Relaxed surfaces of PtFeNiCu (Pmmm)

Miller indices refer to the conventional cell with roughly a = 3.6 Å, b = 3.7 Å, c = 3.7 Å. A slab's termination, or an adsorbate's site, needn't be the most stable one. Unless it was free, the lattice is the bulk crystal's, which may come from another functional.

A (110) slab (8 Cu, 8 Fe, 8 Ni and 8 Pt atoms, net moment 34.4 μB), relaxed in r2SCAN:
32
Lattice="5.1882 0 0 0 7.4551 0 0 0 24.5764" pbc="T T F"
Fe 2.627 0 7.285
Pt 5.183 0 7.253
Cu 1.218 1.912 8.4
Cu 1.218 5.543 8.4
Ni 3.852 1.816 8.513
Ni 3.852 5.639 8.513
Pt 2.478 3.728 9.631
Fe 5.061 3.728 9.609
Fe 5.002 0 9.715
Pt 2.381 0 9.764
Ni 1.054 1.874 11.001
Cu 3.642 1.866 11.02
Ni 1.054 5.581 11.001
Cu 3.642 5.589 11.02
Fe 2.277 3.728 12.218
Pt 4.86 0 12.314
Pt 4.873 3.728 12.263
Fe 2.269 0 12.358
Cu 0.904 1.862 13.556
Ni 3.492 1.854 13.576
Cu 0.904 5.593 13.556
Ni 3.492 5.601 13.576
Pt 2.164 3.728 14.812
Pt 2.068 0 14.946
Fe 4.732 3.728 14.861
Fe 4.672 0 14.968
Ni 0.693 1.911 16.063
Ni 0.693 5.544 16.063
Cu 3.328 1.815 16.176
Cu 3.328 5.64 16.176
Fe 1.919 3.728 17.291
Pt 4.551 3.728 17.323
